Relaxed structures from a DFT study of interstitial H in amorphous In-Ga-Zn oxide (In:Ga:Zn = 1:1:2)

They can include metastable forms and reference structures, such as a clean host or a free molecule. Learned potentials proposed many of the starting structures, and made any amorphous part.

A periodic cell (Ga18HIn18O90Zn36, charge +1), relaxed in r2SCAN:
163
Lattice="12.7859 0 0 0 12.7859 0 0 0 12.7859" pbc="T T T"
O 11.063 7.523 0.061
Ga 12.713 8.376 0.193
In 4.882 10.229 0.181
Zn 11.121 11.436 0.29
O 2.883 5.559 0.51
O 12.698 10.213 0.459
O 4.914 12.31 0.53
In 11.522 2.244 0.588
Zn 8.494 3.114 0.613
Zn 7.251 7.642 0.733
O 6.884 9.651 0.689
O 9.682 10.205 0.725
In 10.43 5.527 0.914
O 6.641 2.631 0.975
O 7.971 12.586 1.016
In 0.94 5.327 1.21
O 1.513 12.708 1.22
O 11.216 0.276 1.354
Ga 1.303 10.907 1.411
Zn 6.347 0.703 1.528
In 4.518 6.431 1.542
O 0.815 7.484 1.533
O 3.071 10.334 1.467
Ga 8.125 10.838 1.475
O 10.111 3.446 1.617
O 8.915 6.985 1.638
Zn 10.054 8.561 1.633
O 0.33 2.555 1.976
H 2.164 7.5 2.349
O 11.857 5.548 2.438
Zn 4.125 11.974 2.401
O 6.206 7.322 2.524
O 4.736 4.69 2.641
Zn 6.277 3.54 2.87
In 1.468 1.064 2.997
O 2.928 7.437 3.02
Ga 10.944 0.345 3.125
O 1.629 4.688 3.105
O 0.958 10.323 3.148
O 3.238 2.148 3.198
Zn 7.901 6.243 3.151
Zn 12.346 7.228 3.174
O 11.144 8.686 3.218
O 8.034 10.238 3.245
O 5.587 0.239 3.269
Zn 12.467 3.8 3.286
O 7.934 4.375 3.308
O 5.012 10.207 3.417
Zn 9.592 3.466 3.523
Ga 3.32 3.93 3.464
In 3.003 9.551 3.491
O 9.533 1.405 3.636
Ga 12.113 10.056 3.933
O 10.782 11.427 3.918
O 2.847 12.429 3.916
In 6.428 8.743 4.013
O 12.441 0.896 4.106
Zn 2.029 6.12 4.43
Ga 4.351 1.186 4.498
O 5.566 2.703 4.573
O 11.13 3.885 4.634
Ga 9.119 10.818 4.58
Zn 6.066 11.581 4.684
O 8.052 7.378 4.782
O 0.287 6.681 4.95
O 3.179 4.731 5.208
Ga 8.891 1.128 5.301
O 2.916 9.69 5.545
O 8.225 12.236 5.482
Zn 11.534 5.496 5.565
O 12.556 9.623 5.669
O 6.76 9.964 5.691
Zn 3.007 11.639 5.739
O 5.088 7.455 5.755
Ga 12.181 1.098 5.893
O 8.095 2.641 5.945
O 4.874 12.533 5.851
O 3.328 1.749 6.018
Zn 9.355 8.086 6.121
O 9.696 10.01 6.141
Ga 6.324 3.15 6.153
Zn 7.019 6.546 6.173
Zn 4.506 5.651 6.289
O 10.396 1.352 6.467
Ga 3.784 8.504 6.626
O 6.329 4.902 6.733
O 10.976 7.177 6.691
In 0.355 7.918 6.671
O 0.553 2.231 6.776
O 12.741 12.432 6.825
In 2.523 3.415 6.872
Zn 9.511 3.405 6.896
O 2.36 7.436 7.132
In 11.627 10.758 7.102
O 10.919 4.543 7.244
Zn 8.488 11.336 7.29
Ga 6.559 9.267 7.371
O 7.749 7.812 7.536
O 1.027 4.731 7.615
In 4.33 0.71 7.658
O 2.656 11.946 7.663
O 5.733 2.385 7.77
Zn 1.277 0.682 7.981
O 3.801 4.884 7.976
O 4.825 9.198 7.983
In 12.37 3.371 8.244
O 10.218 11.548 8.383
In 9.989 0.832 8.54
O 0.314 9.904 8.502
O 7.349 10.425 8.55
O 7.934 0.28 8.573
O 2.782 1.999 8.607
In 11.01 6.163 8.591
O 9.145 2.784 8.786
In 2.148 6.034 8.762
O 0.084 7.156 8.768
Ga 1.739 11.031 9.028
Zn 5.352 4.79 9.127
O 11.802 1.546 9.191
In 7.14 2.115 9.257
O 5.144 12.441 9.326
Zn 7.833 7.29 9.4
Zn 4.564 10.459 9.448
Ga 6.947 11.848 9.722
Ga 12.57 8.693 9.819
O 1.087 12.559 9.818
O 11.552 4.384 9.92
O 9.435 6.191 9.869
O 6.216 6.332 9.898
O 10.794 8.989 10.109
O 2.815 10.083 10.126
Zn 10.117 10.812 10.229
Ga 3.116 2.675 10.261
O 3.225 6.742 10.373
O 7.279 3.788 10.536
O 1.899 4.088 10.468
Ga 12.388 0.48 10.594
In 9.549 3.882 10.584
O 4.587 3.759 10.763
O 8.396 11.52 10.939
O 5.792 10.613 10.995
O 6.677 1.1 11.122
Zn 0.164 3.818 11.174
Zn 5.1 7.242 11.157
Zn 2.643 8.471 11.203
O 11.151 12.125 11.243
Zn 9.904 7.681 11.29
O 8 8.02 11.321
O 0.729 8.283 11.323
Zn 4.912 0.167 11.416
O 3.353 1.361 11.515
Zn 3.252 5.131 11.524
Zn 7.264 5.543 11.513
Zn 7.566 9.85 11.563
O 0.17 1.787 11.807
Zn 6.008 2.912 11.909
Zn 8.512 0.447 12.029
O 9.63 2.106 11.961
O 8.925 4.888 12.352
O 4.172 8.374 12.417
Zn 1.835 0.951 12.491
O 5.973 6.286 12.748
O 12.225 4.489 12.778

A periodic cell (Ga18HIn18O90Zn36, charge +1), relaxed in HSE06:
163
Lattice="12.7859 0 0 0 12.7859 0 0 0 12.7859" pbc="T T T"
O 12.259 4.509 0.011
O 11.068 7.526 0.05
Ga 12.717 8.378 0.175
In 4.883 10.228 0.198
Zn 11.138 11.426 0.298
O 2.904 5.578 0.515
O 12.719 10.207 0.47
In 11.519 2.219 0.609
Zn 8.504 3.125 0.614
O 4.91 12.291 0.554
Zn 7.254 7.647 0.729
O 6.885 9.657 0.682
O 9.692 10.202 0.736
In 10.45 5.529 0.901
O 6.652 2.612 0.973
O 7.969 12.574 1.013
In 0.957 5.361 1.203
O 1.534 12.693 1.24
O 11.22 0.263 1.373
Ga 1.312 10.894 1.435
Zn 6.348 0.683 1.538
O 0.823 7.492 1.515
O 3.075 10.315 1.483
Ga 8.136 10.832 1.469
O 10.133 3.451 1.607
In 4.545 6.389 1.556
O 8.922 6.984 1.625
Zn 10.068 8.555 1.636
O 0.305 2.522 2.001
H 2.182 7.499 2.342
O 11.861 5.569 2.424
Zn 4.108 11.982 2.41
O 6.2 7.326 2.522
O 4.726 4.669 2.658
Zn 6.276 3.526 2.877
In 1.461 1.055 3.004
O 2.929 7.435 3.018
Ga 10.963 0.34 3.143
O 1.627 4.692 3.081
Zn 7.913 6.248 3.145
O 3.217 2.145 3.218
Zn 12.36 7.238 3.163
O 11.161 8.693 3.218
O 8.05 10.244 3.243
O 0.968 10.305 3.166
O 5.574 0.237 3.278
Zn 12.451 3.82 3.26
O 7.937 4.377 3.26
O 5.018 10.193 3.413
Zn 9.586 3.46 3.509
Ga 3.299 3.922 3.47
In 3.021 9.535 3.492
O 9.554 1.399 3.645
Ga 12.12 10.055 3.947
O 10.792 11.423 3.929
O 2.838 12.438 3.922
In 6.459 8.763 3.984
O 12.455 0.88 4.131
Zn 2.016 6.115 4.415
Ga 4.344 1.189 4.504
O 5.575 2.685 4.576
O 11.116 3.905 4.619
Ga 9.125 10.828 4.584
Zn 6.035 11.576 4.683
O 8.043 7.391 4.77
O 0.282 6.681 4.953
O 3.146 4.72 5.208
Ga 8.906 1.135 5.304
O 2.936 9.692 5.531
O 8.251 12.245 5.488
Zn 11.512 5.501 5.561
O 12.541 9.619 5.688
O 6.755 9.966 5.676
Zn 3 11.638 5.742
O 5.061 7.445 5.76
O 4.86 12.543 5.85
Ga 12.19 1.106 5.909
O 8.114 2.652 5.93
O 3.337 1.773 6.032
Ga 6.343 3.148 6.143
Zn 9.34 8.094 6.127
O 9.698 10.014 6.141
Zn 6.978 6.589 6.166
Zn 4.507 5.624 6.256
O 10.405 1.367 6.474
Ga 3.78 8.506 6.626
O 6.327 4.907 6.661
O 10.954 7.16 6.69
In 0.325 7.908 6.665
O 0.551 2.236 6.805
O 12.728 12.439 6.84
In 2.527 3.417 6.898
Zn 9.524 3.402 6.908
O 2.332 7.47 7.136
In 11.628 10.768 7.109
O 10.942 4.537 7.256
Zn 8.498 11.344 7.294
Ga 6.552 9.291 7.362
O 7.728 7.83 7.533
In 4.34 0.727 7.646
O 1.047 4.712 7.673
O 2.646 11.957 7.661
O 5.761 2.391 7.764
Zn 1.292 0.689 7.986
O 3.798 4.9 7.964
O 4.825 9.204 7.973
In 12.373 3.373 8.267
O 10.223 11.568 8.375
In 9.995 0.845 8.531
O 0.291 9.921 8.513
O 7.329 10.455 8.537
O 7.954 0.306 8.575
O 2.809 2 8.614
In 11.005 6.152 8.591
In 2.161 6.066 8.733
O 9.145 2.793 8.794
O 0.059 7.165 8.75
Ga 1.721 11.043 9.018
O 11.784 1.559 9.213
Zn 5.298 4.792 9.161
In 7.147 2.127 9.255
O 5.156 12.45 9.274
Zn 7.825 7.276 9.39
Zn 4.562 10.492 9.425
Ga 6.952 11.887 9.708
Ga 12.555 8.697 9.811
O 1.072 12.567 9.814
O 11.543 4.375 9.935
O 9.438 6.2 9.856
O 6.219 6.303 9.906
O 10.788 8.998 10.112
O 2.812 10.09 10.084
Zn 10.118 10.824 10.221
Ga 3.121 2.636 10.285
O 3.21 6.72 10.367
O 1.9 4.02 10.524
Ga 12.377 0.478 10.598
O 7.3 3.752 10.577
In 9.556 3.861 10.599
O 4.586 3.732 10.773
O 8.391 11.518 10.923
O 5.761 10.697 11.008
O 6.673 1.07 11.091
Zn 0.15 3.796 11.195
Zn 5.103 7.231 11.159
Zn 2.644 8.483 11.162
Zn 9.888 7.696 11.283
O 7.981 8.042 11.297
O 0.727 8.299 11.305
O 11.16 12.113 11.25
Zn 4.921 0.107 11.416
O 3.361 1.311 11.519
Zn 3.222 5.111 11.526
Zn 7.267 5.526 11.517
Zn 7.522 9.868 11.542
O 0.156 1.762 11.833
Zn 6.008 2.869 11.911
Zn 8.502 0.438 12.027
O 9.635 2.099 11.97
O 8.952 4.896 12.344
O 4.182 8.418 12.354
Zn 1.832 0.934 12.5
O 5.974 6.289 12.751

A periodic cell (Ga18In18O90Zn36), relaxed in r2SCAN:
162
Lattice="12.7859 0 0 0 12.7859 0 0 0 12.7859" pbc="T T T"
O 12.269 4.541 0.018
O 11.033 7.546 0.029
Ga 12.676 8.416 0.164
In 4.876 10.25 0.166
Zn 11.103 11.45 0.283
O 12.686 10.253 0.437
O 2.914 5.577 0.5
O 4.885 12.318 0.521
In 11.521 2.248 0.589
Zn 8.497 3.127 0.619
O 6.874 9.652 0.681
O 9.674 10.209 0.734
Zn 7.234 7.639 0.763
In 10.453 5.547 0.911
O 6.65 2.614 0.971
O 7.947 12.579 1.011
In 0.978 5.482 1.21
O 1.497 12.697 1.227
O 11.176 0.283 1.348
Ga 1.297 10.893 1.422
Zn 6.311 0.685 1.521
O 0.774 7.58 1.511
O 3.066 10.325 1.469
Ga 8.112 10.835 1.482
O 10.123 3.464 1.608
O 8.923 6.984 1.639
Zn 10.054 8.561 1.642
In 4.479 6.448 1.655
O 0.304 2.512 1.987
O 11.862 5.596 2.449
Zn 4.1 11.891 2.447
O 6.261 7.299 2.547
O 4.751 4.632 2.624
Zn 6.294 3.518 2.883
In 1.46 1.058 3.004
Ga 10.938 0.346 3.124
O 1.629 4.69 3.066
O 3.227 2.148 3.193
Zn 12.51 3.846 3.243
Zn 7.927 6.232 3.164
O 3.234 7.314 3.21
Zn 12.406 7.283 3.162
O 11.124 8.69 3.24
O 0.958 10.308 3.154
O 5.563 0.2 3.257
O 7.956 4.359 3.306
O 8.007 10.245 3.25
Ga 3.309 3.928 3.45
In 2.981 9.338 3.41
O 4.976 10.169 3.427
Zn 9.629 3.475 3.521
O 9.534 1.415 3.638
Ga 12.107 10.062 3.931
O 10.766 11.426 3.913
O 2.843 12.467 3.936
In 6.381 8.703 4.047
O 12.436 0.862 4.115
Zn 2.108 6.197 4.315
Ga 4.326 1.162 4.484
O 5.591 2.648 4.57
O 11.178 3.87 4.617
Ga 9.104 10.813 4.578
Zn 6.042 11.547 4.665
O 8.063 7.356 4.803
O 0.337 6.673 4.933
O 3.167 4.713 5.196
Ga 8.884 1.137 5.299
Zn 11.587 5.485 5.54
O 2.902 9.645 5.486
O 8.233 12.241 5.488
O 12.548 9.626 5.668
O 6.77 9.957 5.689
Zn 3.007 11.575 5.697
O 5.14 7.462 5.811
O 4.863 12.503 5.844
Ga 12.166 1.112 5.891
O 3.338 1.756 6.018
O 8.091 2.644 5.958
Zn 9.373 8.079 6.101
O 9.689 10.006 6.14
Ga 6.312 3.133 6.153
Zn 4.496 5.65 6.246
Zn 7.037 6.531 6.205
O 10.385 1.372 6.471
In 0.376 7.912 6.643
Ga 3.784 8.51 6.608
O 6.312 4.889 6.721
O 10.993 7.167 6.665
O 0.548 2.237 6.773
O 12.707 12.446 6.837
In 2.516 3.426 6.853
Zn 9.513 3.41 6.899
In 11.611 10.758 7.096
O 10.932 4.538 7.23
O 2.367 7.462 7.165
Zn 8.475 11.344 7.287
Ga 6.556 9.262 7.371
In 4.317 0.697 7.637
O 1.021 4.735 7.619
O 7.753 7.814 7.554
O 2.638 11.936 7.628
O 5.724 2.376 7.771
Zn 1.278 0.682 7.956
O 3.794 4.894 7.958
O 4.816 9.227 7.966
In 12.376 3.374 8.257
O 10.203 11.558 8.376
In 9.978 0.842 8.542
O 0.297 9.916 8.491
O 7.335 10.439 8.543
O 7.925 0.294 8.581
O 2.773 2.001 8.596
In 11.007 6.164 8.57
O 9.134 2.799 8.79
In 2.146 6.038 8.761
O 0.075 7.16 8.753
Ga 1.727 11.037 9.006
Zn 5.323 4.804 9.121
O 11.787 1.559 9.196
In 7.128 2.129 9.262
O 5.125 12.453 9.318
Zn 7.811 7.277 9.409
Zn 4.557 10.469 9.442
Ga 6.936 11.86 9.727
O 9.431 6.185 9.849
Ga 12.551 8.698 9.794
O 1.079 12.569 9.796
O 11.552 4.394 9.928
O 6.202 6.314 9.922
O 10.773 8.995 10.081
O 2.803 10.096 10.105
Zn 10.109 10.82 10.22
Ga 3.102 2.671 10.252
O 3.214 6.74 10.376
O 1.898 4.091 10.462
Ga 12.39 0.49 10.589
O 7.281 3.783 10.566
In 9.541 3.9 10.588
O 4.585 3.743 10.752
O 8.396 11.525 10.939
O 5.798 10.643 10.981
O 6.666 1.092 11.116
Zn 0.169 3.854 11.199
Zn 5.089 7.24 11.183
Zn 2.622 8.48 11.184
O 11.147 12.136 11.23
Zn 9.883 7.683 11.265
O 7.982 8.026 11.303
O 0.708 8.311 11.3
Zn 4.891 0.17 11.408
O 3.33 1.362 11.514
Zn 3.265 5.125 11.527
Zn 7.229 5.535 11.562
Zn 7.561 9.854 11.562
O 0.168 1.797 11.806
Zn 6 2.902 11.917
Zn 8.501 0.453 12.036
O 9.624 2.113 11.963
O 8.926 4.907 12.359
O 4.162 8.431 12.359
Zn 1.827 0.959 12.517
O 5.938 6.306 12.784

A periodic cell (Ga18In18O90Zn36), relaxed in HSE06:
162
Lattice="12.7859 0 0 0 12.7859 0 0 0 12.7859" pbc="T T T"
O 12.297 4.574 0.03
O 5.94 6.311 0.01
O 11.034 7.55 0.016
Ga 12.678 8.413 0.145
In 4.877 10.246 0.182
Zn 11.121 11.436 0.29
O 12.705 10.242 0.449
O 2.928 5.589 0.51
O 4.882 12.296 0.543
In 11.51 2.214 0.604
Zn 8.504 3.139 0.617
O 6.875 9.656 0.676
O 9.681 10.207 0.748
Zn 7.232 7.643 0.774
In 10.472 5.549 0.896
O 6.657 2.6 0.97
O 7.944 12.568 1.008
In 0.993 5.5 1.208
O 1.517 12.679 1.248
O 11.181 0.266 1.367
Ga 1.306 10.876 1.446
Zn 6.312 0.67 1.53
O 0.766 7.575 1.491
O 3.071 10.307 1.486
Ga 8.12 10.831 1.479
O 10.143 3.465 1.591
O 8.93 6.983 1.628
Zn 10.067 8.555 1.643
In 4.49 6.42 1.678
O 0.282 2.486 1.997
O 11.854 5.606 2.442
Zn 4.084 11.9 2.452
O 4.738 4.617 2.642
O 6.255 7.303 2.555
Zn 6.291 3.511 2.888
In 1.456 1.054 3.005
Ga 10.959 0.339 3.142
O 1.622 4.689 3.051
Zn 12.409 7.285 3.149
O 3.208 2.147 3.21
Zn 12.492 3.856 3.218
Zn 7.938 6.237 3.16
O 3.224 7.308 3.197
O 11.137 8.694 3.241
O 0.967 10.283 3.17
O 5.551 0.201 3.262
O 7.96 4.36 3.258
O 8.021 10.26 3.253
In 3.006 9.324 3.414
O 4.988 10.156 3.421
Zn 9.625 3.468 3.502
Ga 3.288 3.922 3.457
O 9.555 1.406 3.644
Ga 12.115 10.056 3.945
O 10.782 11.423 3.928
O 2.833 12.476 3.941
In 6.415 8.722 4.028
O 12.45 0.858 4.133
Zn 2.098 6.19 4.308
Ga 4.321 1.165 4.49
O 5.6 2.63 4.571
O 11.164 3.881 4.604
Ga 9.114 10.825 4.585
Zn 6.011 11.541 4.661
O 8.061 7.369 4.794
O 0.33 6.673 4.933
O 3.141 4.704 5.2
Ga 8.903 1.144 5.301
Zn 11.564 5.486 5.531
O 2.926 9.65 5.473
O 8.264 12.251 5.498
O 12.536 9.621 5.687
O 6.767 9.961 5.68
Zn 2.996 11.58 5.699
O 5.119 7.457 5.811
O 4.851 12.514 5.842
Ga 12.178 1.123 5.903
O 8.111 2.654 5.941
O 3.347 1.775 6.03
Ga 6.331 3.129 6.141
Zn 9.365 8.087 6.106
O 9.696 10.01 6.141
Zn 4.505 5.628 6.217
Zn 7.008 6.568 6.198
O 10.398 1.385 6.477
O 6.317 4.891 6.644
In 0.347 7.9 6.633
Ga 3.782 8.512 6.605
O 10.975 7.148 6.662
O 0.549 2.244 6.797
O 12.703 12.454 6.841
In 2.529 3.428 6.877
Zn 9.524 3.408 6.912
In 11.618 10.773 7.1
O 10.954 4.532 7.242
O 2.342 7.493 7.163
Zn 8.489 11.347 7.291
Ga 6.551 9.282 7.364
In 4.329 0.713 7.626
O 7.734 7.83 7.552
O 2.631 11.947 7.627
O 1.047 4.714 7.677
O 5.753 2.379 7.764
O 3.8 4.91 7.948
Zn 1.296 0.691 7.955
O 4.816 9.23 7.958
In 12.38 3.376 8.277
O 10.212 11.579 8.367
In 9.981 0.856 8.532
O 0.278 9.939 8.503
O 7.319 10.466 8.531
O 7.944 0.317 8.591
O 2.802 2.002 8.603
In 11.007 6.154 8.567
In 2.164 6.069 8.729
O 0.054 7.172 8.733
O 9.13 2.808 8.796
Ga 1.713 11.052 8.999
O 11.768 1.57 9.213
Zn 5.272 4.804 9.168
In 7.133 2.139 9.263
O 5.137 12.46 9.273
Zn 7.805 7.263 9.4
Zn 4.555 10.495 9.422
Ga 6.939 11.889 9.714
O 9.436 6.19 9.832
Ga 12.539 8.704 9.783
O 1.067 12.582 9.79
O 11.542 4.383 9.938
O 6.202 6.293 9.935
O 10.771 9.005 10.08
O 2.801 10.106 10.07
Zn 10.111 10.834 10.211
Ga 3.103 2.635 10.277
O 3.197 6.718 10.37
O 1.894 4.026 10.517
Ga 12.379 0.489 10.588
O 7.292 3.757 10.596
In 9.543 3.886 10.597
O 4.578 3.72 10.767
O 8.392 11.523 10.925
O 5.773 10.711 10.991
O 6.657 1.072 11.092
Zn 2.622 8.492 11.144
Zn 0.15 3.839 11.219
Zn 5.089 7.228 11.195
O 11.161 12.121 11.237
Zn 9.87 7.698 11.255
O 7.971 8.047 11.275
O 0.705 8.325 11.281
Zn 4.896 0.121 11.41
O 3.333 1.317 11.52
Zn 3.223 5.106 11.533
Zn 7.524 9.868 11.545
Zn 7.232 5.527 11.569
O 0.147 1.773 11.83
Zn 5.998 2.87 11.92
Zn 8.485 0.446 12.032
O 9.623 2.106 11.965
O 8.949 4.913 12.348
O 4.166 8.469 12.305
Zn 1.817 0.946 12.527

A periodic cell (Ga18HIn18O90Zn36, charge +1), relaxed in r2SCAN:
163
Lattice="12.7859 0 0 0 12.7859 0 0 0 12.7859" pbc="T T T"
O 5.913 6.298 0.004
O 11.068 7.524 0.062
Ga 12.677 8.419 0.13
In 4.883 10.247 0.174
Zn 11.126 11.452 0.284
O 2.825 5.521 0.538
O 12.71 10.226 0.484
O 4.909 12.322 0.529
In 11.501 2.26 0.553
Zn 8.479 3.113 0.612
O 6.883 9.658 0.687
O 9.695 10.215 0.73
Zn 7.221 7.64 0.758
In 10.417 5.52 0.912
O 6.629 2.629 0.973
O 7.969 12.59 1.014
In 0.937 5.057 1.236
O 1.476 12.727 1.217
O 11.225 0.3 1.34
Ga 1.322 10.925 1.44
Zn 6.334 0.699 1.528
O 0.777 7.429 1.461
O 3.083 10.345 1.473
Ga 8.127 10.842 1.47
O 10.097 3.442 1.617
In 4.446 6.462 1.622
O 8.919 6.981 1.64
Zn 10.04 8.564 1.634
H 1.694 7.612 1.79
O 0.37 2.654 1.898
O 11.889 5.51 2.407
Zn 4.137 11.937 2.436
O 6.223 7.325 2.546
O 4.73 4.694 2.656
Zn 6.266 3.545 2.859
In 1.483 1.114 2.966
O 2.983 7.403 2.995
Ga 10.941 0.351 3.108
O 3.255 2.166 3.178
O 1.621 4.639 3.183
Zn 7.891 6.241 3.158
Zn 12.3 7.149 3.236
O 11.192 8.665 3.179
O 8.064 10.225 3.236
O 0.992 10.288 3.152
O 5.593 0.233 3.274
O 7.927 4.374 3.303
Zn 12.475 3.761 3.352
O 5.022 10.209 3.426
Zn 9.578 3.461 3.519
Ga 3.348 3.933 3.535
In 3.043 9.428 3.462
O 9.524 1.398 3.625
Ga 12.141 10.039 3.919
O 10.815 11.428 3.906
O 2.842 12.476 3.909
In 6.442 8.745 4.028
O 12.431 0.999 4.054
Zn 2.108 6.209 4.315
Ga 4.335 1.179 4.489
O 5.544 2.712 4.567
O 11.109 3.885 4.642
Ga 9.141 10.824 4.567
Zn 6.071 11.584 4.697
O 8.07 7.374 4.793
O 0.326 6.644 4.958
O 3.188 4.774 5.24
Ga 8.883 1.131 5.291
O 2.921 9.675 5.519
O 8.236 12.232 5.471
Zn 11.563 5.481 5.587
O 12.552 9.602 5.657
O 6.778 9.97 5.7
Zn 2.994 11.619 5.697
O 5.119 7.474 5.796
O 4.859 12.533 5.842
Ga 12.171 1.125 5.857
O 8.081 2.64 5.931
O 3.316 1.769 6.007
Ga 6.308 3.153 6.147
Zn 9.365 8.085 6.129
O 9.71 10.01 6.127
Zn 7.037 6.539 6.182
Zn 4.516 5.673 6.322
O 10.39 1.361 6.451
Ga 3.787 8.518 6.632
O 6.338 4.9 6.738
O 10.989 7.175 6.685
In 0.374 7.907 6.662
O 12.746 12.438 6.744
O 0.542 2.246 6.755
In 2.525 3.441 6.87
Zn 9.484 3.418 6.89
In 11.631 10.772 7.071
O 10.901 4.544 7.239
O 2.368 7.464 7.177
Zn 8.49 11.325 7.277
Ga 6.561 9.256 7.373
In 4.315 0.712 7.643
O 1.017 4.738 7.628
O 7.759 7.808 7.551
O 2.647 11.949 7.626
O 5.722 2.376 7.757
Zn 1.275 0.688 7.929
O 3.807 4.892 8.004
O 4.828 9.219 7.986
In 12.357 3.37 8.231
O 10.224 11.559 8.364
In 9.969 0.843 8.521
O 0.304 9.916 8.475
O 7.36 10.42 8.546
O 7.923 0.283 8.566
O 2.772 2.009 8.595
In 11.004 6.166 8.588
O 9.118 2.794 8.778
In 2.145 6.035 8.777
O 0.075 7.159 8.766
Ga 1.733 11.041 8.994
O 11.782 1.549 9.172
Zn 5.349 4.796 9.17
In 7.119 2.117 9.252
O 5.143 12.451 9.316
Zn 7.817 7.286 9.418
Zn 4.561 10.477 9.443
Ga 6.944 11.844 9.709
Ga 12.554 8.708 9.786
O 1.07 12.572 9.764
O 11.525 4.384 9.9
O 9.431 6.196 9.87
O 6.197 6.35 9.935
O 10.784 8.998 10.116
O 2.806 10.109 10.105
Zn 10.109 10.824 10.211
Ga 3.101 2.677 10.254
O 3.203 6.74 10.401
O 7.241 3.811 10.518
O 1.885 4.088 10.471
Ga 12.381 0.479 10.565
In 9.515 3.905 10.573
O 4.562 3.76 10.787
O 8.393 11.526 10.934
O 5.794 10.624 10.987
O 6.667 1.114 11.123
Zn 0.139 3.81 11.133
Zn 5.071 7.25 11.192
Zn 2.638 8.497 11.168
O 11.165 12.114 11.233
Zn 9.895 7.683 11.289
O 7.995 8.019 11.341
O 0.722 8.327 11.293
Zn 4.908 0.172 11.412
O 3.335 1.348 11.495
Zn 3.227 5.13 11.553
Zn 7.215 5.548 11.559
Zn 7.564 9.851 11.56
O 0.161 1.782 11.784
O 9.61 2.116 11.948
Zn 5.989 2.915 11.914
Zn 8.49 0.455 12.023
O 8.894 4.892 12.356
O 4.137 8.41 12.41
Zn 1.822 0.943 12.474
O 12.163 4.46 12.732

A periodic cell (Ga18HIn18O90Zn36, charge +1), relaxed in HSE06:
163
Lattice="12.7859 0 0 0 12.7859 0 0 0 12.7859" pbc="T T T"
O 5.913 6.303 0.011
O 11.075 7.527 0.049
Ga 12.679 8.425 0.109
In 4.882 10.244 0.191
Zn 11.142 11.446 0.294
O 2.843 5.54 0.535
O 12.729 10.22 0.491
In 11.506 2.244 0.58
Zn 8.49 3.123 0.615
O 4.903 12.301 0.555
O 6.884 9.663 0.68
O 9.704 10.213 0.741
Zn 7.221 7.644 0.759
In 10.432 5.522 0.901
O 6.641 2.611 0.972
O 7.966 12.578 1.012
In 0.95 5.125 1.224
O 1.5 12.708 1.237
O 11.227 0.291 1.36
O 0.793 7.442 1.438
Zn 6.336 0.681 1.539
O 3.085 10.32 1.486
Ga 8.137 10.836 1.465
Ga 1.331 10.91 1.461
O 10.118 3.452 1.609
In 4.46 6.435 1.641
O 8.927 6.981 1.629
Zn 10.056 8.559 1.635
H 1.703 7.63 1.768
O 0.348 2.61 1.93
O 11.895 5.541 2.388
Zn 4.121 11.943 2.444
O 6.218 7.33 2.547
O 4.716 4.677 2.667
Zn 6.262 3.537 2.865
In 1.474 1.1 2.975
O 2.989 7.398 2.986
Ga 10.958 0.346 3.127
O 1.617 4.65 3.147
O 3.232 2.161 3.199
Zn 7.9 6.248 3.154
Zn 12.303 7.161 3.241
O 11.203 8.675 3.181
O 8.076 10.236 3.237
O 0.997 10.269 3.166
O 5.581 0.232 3.283
Zn 12.462 3.786 3.318
O 7.928 4.377 3.258
O 5.029 10.195 3.419
Zn 9.571 3.458 3.508
Ga 3.322 3.925 3.53
In 3.062 9.411 3.461
O 9.545 1.395 3.636
Ga 12.146 10.041 3.933
O 10.821 11.424 3.916
O 2.832 12.48 3.914
In 6.473 8.766 4
O 12.445 0.97 4.083
Zn 2.099 6.205 4.303
Ga 4.329 1.183 4.495
O 5.555 2.694 4.569
O 11.101 3.911 4.62
Ga 9.145 10.834 4.574
Zn 6.041 11.579 4.694
O 8.062 7.387 4.784
O 0.322 6.647 4.962
O 3.152 4.758 5.233
Ga 8.898 1.139 5.297
O 2.944 9.676 5.503
O 8.262 12.242 5.481
Zn 11.542 5.484 5.589
O 12.536 9.6 5.675
O 6.771 9.972 5.686
Zn 2.99 11.618 5.699
O 5.09 7.461 5.797
O 4.847 12.543 5.841
Ga 12.18 1.127 5.877
O 8.1 2.652 5.917
O 3.327 1.789 6.021
Ga 6.326 3.15 6.136
Zn 9.35 8.092 6.137
O 9.71 10.014 6.13
Zn 6.995 6.582 6.176
Zn 4.515 5.643 6.28
O 10.399 1.377 6.461
Ga 3.784 8.518 6.63
O 6.334 4.904 6.668
O 10.969 7.156 6.686
In 0.345 7.9 6.656
O 0.54 2.248 6.784
O 12.732 12.442 6.767
In 2.527 3.44 6.891
Zn 9.492 3.414 6.91
In 11.63 10.78 7.078
O 2.34 7.497 7.177
O 10.924 4.534 7.253
Zn 8.5 11.336 7.284
Ga 6.555 9.282 7.366
O 7.737 7.826 7.549
In 4.326 0.728 7.631
O 2.638 11.958 7.624
O 1.036 4.716 7.681
O 5.75 2.383 7.753
Zn 1.292 0.694 7.936
O 3.8 4.907 7.985
O 4.828 9.222 7.976
In 12.361 3.369 8.254
O 10.229 11.577 8.359
In 9.976 0.855 8.517
O 0.283 9.931 8.483
O 7.339 10.452 8.536
O 7.944 0.31 8.57
O 2.799 2.008 8.601
In 11.003 6.152 8.589
In 2.157 6.065 8.744
O 0.053 7.167 8.748
O 9.119 2.802 8.79
Ga 1.717 11.051 8.984
O 11.765 1.562 9.198
Zn 5.291 4.8 9.195
In 7.125 2.129 9.254
O 5.154 12.459 9.265
Zn 7.809 7.269 9.409
Zn 4.559 10.508 9.419
Ga 6.948 11.885 9.699
Ga 12.541 8.711 9.776
O 1.057 12.576 9.762
O 11.52 4.375 9.916
O 9.436 6.201 9.857
O 6.2 6.316 9.943
O 10.783 9.006 10.118
O 2.804 10.113 10.062
Zn 10.111 10.835 10.206
Ga 3.107 2.637 10.275
O 3.19 6.718 10.389
O 1.886 4.021 10.522
Ga 12.373 0.476 10.572
O 7.267 3.77 10.568
In 9.523 3.885 10.591
O 4.564 3.732 10.789
O 8.388 11.525 10.919
O 5.763 10.706 11.002
O 6.662 1.081 11.093
Zn 2.641 8.506 11.126
Zn 0.129 3.784 11.155
Zn 5.075 7.235 11.195
O 11.174 12.101 11.241
Zn 9.879 7.696 11.279
O 7.978 8.042 11.31
O 0.721 8.339 11.274
Zn 4.915 0.112 11.414
O 3.345 1.301 11.5
Zn 3.2 5.108 11.547
Zn 7.52 9.869 11.54
Zn 7.215 5.528 11.566
O 0.149 1.757 11.81
Zn 5.99 2.872 11.916
Zn 8.483 0.448 12.023
O 9.617 2.111 11.961
O 8.92 4.902 12.349
O 4.148 8.45 12.348
Zn 1.821 0.929 12.486
O 12.2 4.472 12.756
